Relaxed structures from a DFT study of BBB adsorbed on Al-terminated Al3Ti(110)

They can include metastable forms and reference structures, such as a clean host or a free molecule. Learned potentials proposed many of the starting structures, and made any amorphous part.

A slab (Al66B3Ti18), relaxed in rev-vdW-DF2 with the first 48 atoms held:
87
Lattice="10.842 0 0 -2.7105 12.9145 0 0 0 22.5" pbc="T T F"
Al 1.355 2.152 6
Al 4.066 2.152 6
Al 6.776 2.152 6
Al 9.487 2.152 6
Al -1.355 6.457 6
Al 1.355 6.457 6
Al 4.066 6.457 6
Al 6.776 6.457 6
Al -1.355 10.762 6
Al 1.355 10.762 6
Al 4.066 10.762 6
Al 6.776 10.762 6
Al 0 0 7.355
Ti 2.711 0 7.355
Al 5.421 0 7.355
Ti 8.132 0 7.355
Ti 0 4.305 7.355
Al 2.71 4.305 7.355
Ti 5.421 4.305 7.355
Al 8.132 4.305 7.355
Al 0 8.61 7.355
Ti 2.711 8.61 7.355
Al 5.421 8.61 7.355
Ti 8.131 8.61 7.355
Al 1.355 2.152 8.71
Al 4.066 2.152 8.71
Al 6.776 2.152 8.71
Al 9.487 2.152 8.71
Al -1.355 6.457 8.71
Al 1.355 6.457 8.71
Al 4.066 6.457 8.71
Al 6.776 6.457 8.71
Al -1.355 10.762 8.71
Al 1.355 10.762 8.71
Al 4.066 10.762 8.71
Al 6.776 10.762 8.71
Ti 0 0 10.066
Al 2.711 0 10.066
Ti 5.421 0 10.066
Al 8.132 0 10.066
Al 0 4.305 10.066
Ti 2.71 4.305 10.066
Al 5.421 4.305 10.066
Ti 8.132 4.305 10.066
Ti 0 8.61 10.066
Al 2.711 8.61 10.066
Ti 5.421 8.61 10.066
Al 8.131 8.61 10.066
Al 4.059 2.145 11.409
Al 1.355 2.153 11.409
Al 6.776 2.152 11.408
Al 9.493 2.159 11.409
Al 1.368 6.44 11.402
Al 4.07 6.44 11.389
Al 6.769 6.442 11.389
Al 9.476 6.442 11.401
Al -1.368 10.778 11.402
Al 1.366 10.777 11.401
Al 4.072 10.776 11.388
Al 6.772 10.779 11.388
Al 0 8.609 12.717
Ti 8.133 0.035 12.766
Ti 5.419 4.269 12.767
Ti 0.001 4.362 12.819
Ti 2.747 8.61 12.771
Ti 8.095 8.609 12.771
Ti -0.002 12.858 12.82
Al 5.432 0.022 12.972
Al 10.831 0.028 12.977
Al 2.721 4.276 12.977
Al 8.121 4.283 12.971
Al 5.421 8.609 12.997
Al 4.11 6.397 14.016
Al 6.73 6.399 14.014
Al 4.112 10.819 14.013
Al 6.732 10.822 14.014
Al 4.062 2.131 14.071
Al 1.355 2.153 14.073
Al 6.776 2.152 14.071
Al 9.49 2.174 14.07
Al 1.387 6.437 14.123
Al 9.456 6.439 14.124
Al -1.387 10.783 14.124
Al 1.385 10.78 14.125
B -1.472 8.61 14.498
B 1.472 8.608 14.497
B 0 8.606 15.055

A slab (Al66B3Ti18), relaxed in rev-vdW-DF2 with the first 48 atoms held:
87
Lattice="10.842 0 0 -2.7105 12.9145 0 0 0 22.5" pbc="T T F"
Al 1.355 2.152 6
Al 4.066 2.152 6
Al 6.776 2.152 6
Al 9.487 2.152 6
Al -1.355 6.457 6
Al 1.355 6.457 6
Al 4.066 6.457 6
Al 6.776 6.457 6
Al -1.355 10.762 6
Al 1.355 10.762 6
Al 4.066 10.762 6
Al 6.776 10.762 6
Al 0 0 7.355
Ti 2.711 0 7.355
Al 5.421 0 7.355
Ti 8.132 0 7.355
Ti 0 4.305 7.355
Al 2.71 4.305 7.355
Ti 5.421 4.305 7.355
Al 8.132 4.305 7.355
Al 0 8.61 7.355
Ti 2.711 8.61 7.355
Al 5.421 8.61 7.355
Ti 8.131 8.61 7.355
Al 1.355 2.152 8.71
Al 4.066 2.152 8.71
Al 6.776 2.152 8.71
Al 9.487 2.152 8.71
Al -1.355 6.457 8.71
Al 1.355 6.457 8.71
Al 4.066 6.457 8.71
Al 6.776 6.457 8.71
Al -1.355 10.762 8.71
Al 1.355 10.762 8.71
Al 4.066 10.762 8.71
Al 6.776 10.762 8.71
Ti 0 0 10.066
Al 2.711 0 10.066
Ti 5.421 0 10.066
Al 8.132 0 10.066
Al 0 4.305 10.066
Ti 2.71 4.305 10.066
Al 5.421 4.305 10.066
Ti 8.132 4.305 10.066
Ti 0 8.61 10.066
Al 2.711 8.61 10.066
Ti 5.421 8.61 10.066
Al 8.131 8.61 10.066
Al 9.489 2.148 11.413
Al 1.347 2.166 11.396
Al 4.058 2.191 11.4
Al 6.79 2.193 11.428
Al 4.079 6.444 11.402
Al -1.354 6.456 11.416
Al 1.369 6.453 11.412
Al 6.779 6.46 11.413
Al 4.074 10.738 11.415
Al -1.357 10.797 11.442
Al 6.778 10.761 11.392
Al 1.362 10.703 11.486
Al 5.356 0.069 12.534
Ti 0.002 4.329 12.791
Ti 5.433 4.278 12.822
Ti 2.771 8.584 12.787
Ti 8.17 8.63 12.796
Al 10.794 0.04 12.929
Ti 2.691 0.052 12.86
Al 0.018 8.56 12.871
Al 5.483 8.588 12.948
Ti 8.024 0.004 12.953
Al 2.714 4.348 12.971
Al 8.142 4.327 12.987
Al 1.315 2.229 14.045
Al 6.846 10.739 14.034
Al 4.064 2.165 14.088
Al 9.487 2.216 14.067
Al -1.332 6.471 14.08
Al 1.383 6.484 14.079
Al 4.114 6.456 14.06
Al 6.815 6.453 14.078
Al -1.285 10.759 14.132
Al 4.104 10.754 14.091
Al 6.764 2.135 14.178
Al 1.543 10.154 14.495
B 1.826 12.617 14.544
B 3.47 12.874 14.452
B 0.397 11.86 14.711

A slab (Al66B3Ti18), relaxed in rev-vdW-DF2 with the first 48 atoms held:
87
Lattice="10.842 0 0 -2.7105 12.9145 0 0 0 22.5" pbc="T T F"
Al 1.355 2.152 6
Al 4.066 2.152 6
Al 6.776 2.152 6
Al 9.487 2.152 6
Al -1.355 6.457 6
Al 1.355 6.457 6
Al 4.066 6.457 6
Al 6.776 6.457 6
Al -1.355 10.762 6
Al 1.355 10.762 6
Al 4.066 10.762 6
Al 6.776 10.762 6
Al 0 0 7.355
Ti 2.711 0 7.355
Al 5.421 0 7.355
Ti 8.132 0 7.355
Ti 0 4.305 7.355
Al 2.71 4.305 7.355
Ti 5.421 4.305 7.355
Al 8.132 4.305 7.355
Al 0 8.61 7.355
Ti 2.711 8.61 7.355
Al 5.421 8.61 7.355
Ti 8.131 8.61 7.355
Al 1.355 2.152 8.71
Al 4.066 2.152 8.71
Al 6.776 2.152 8.71
Al 9.487 2.152 8.71
Al -1.355 6.457 8.71
Al 1.355 6.457 8.71
Al 4.066 6.457 8.71
Al 6.776 6.457 8.71
Al -1.355 10.762 8.71
Al 1.355 10.762 8.71
Al 4.066 10.762 8.71
Al 6.776 10.762 8.71
Ti 0 0 10.066
Al 2.711 0 10.066
Ti 5.421 0 10.066
Al 8.132 0 10.066
Al 0 4.305 10.066
Ti 2.71 4.305 10.066
Al 5.421 4.305 10.066
Ti 8.132 4.305 10.066
Ti 0 8.61 10.066
Al 2.711 8.61 10.066
Ti 5.421 8.61 10.066
Al 8.131 8.61 10.066
Al 1.351 2.169 11.389
Al 4.053 2.169 11.402
Al 6.787 2.167 11.401
Al 9.493 2.167 11.389
Al -1.355 6.457 11.408
Al 1.362 6.464 11.409
Al 4.066 6.457 11.409
Al 6.77 6.45 11.409
Al -1.362 10.748 11.388
Al 1.344 10.747 11.402
Al 4.078 10.746 11.402
Al 6.781 10.745 11.389
Al 5.421 -0.001 12.717
Ti 2.674 -0.001 12.771
Ti 8.168 0 12.772
Ti 5.419 4.248 12.819
Ti 0.002 4.34 12.766
Ti 8.13 8.574 12.766
Ti 2.712 8.667 12.82
Al 0 0 12.998
Al 2.7 4.334 12.977
Al 8.142 4.327 12.971
Al -0.011 8.588 12.971
Al 5.431 8.581 12.976
Al 1.311 2.212 14.016
Al 9.533 2.211 14.014
Al -1.402 10.704 14.014
Al 6.821 10.701 14.015
Al 4.035 2.173 14.123
Al 6.806 2.171 14.124
Al 6.772 6.436 14.071
Al -1.355 6.457 14.071
Al 1.359 6.479 14.071
Al 4.066 6.457 14.073
Al 1.325 10.744 14.125
Al 4.097 10.742 14.124
B 3.949 0.001 14.498
B 6.892 0 14.498
B 5.42 0.004 15.055
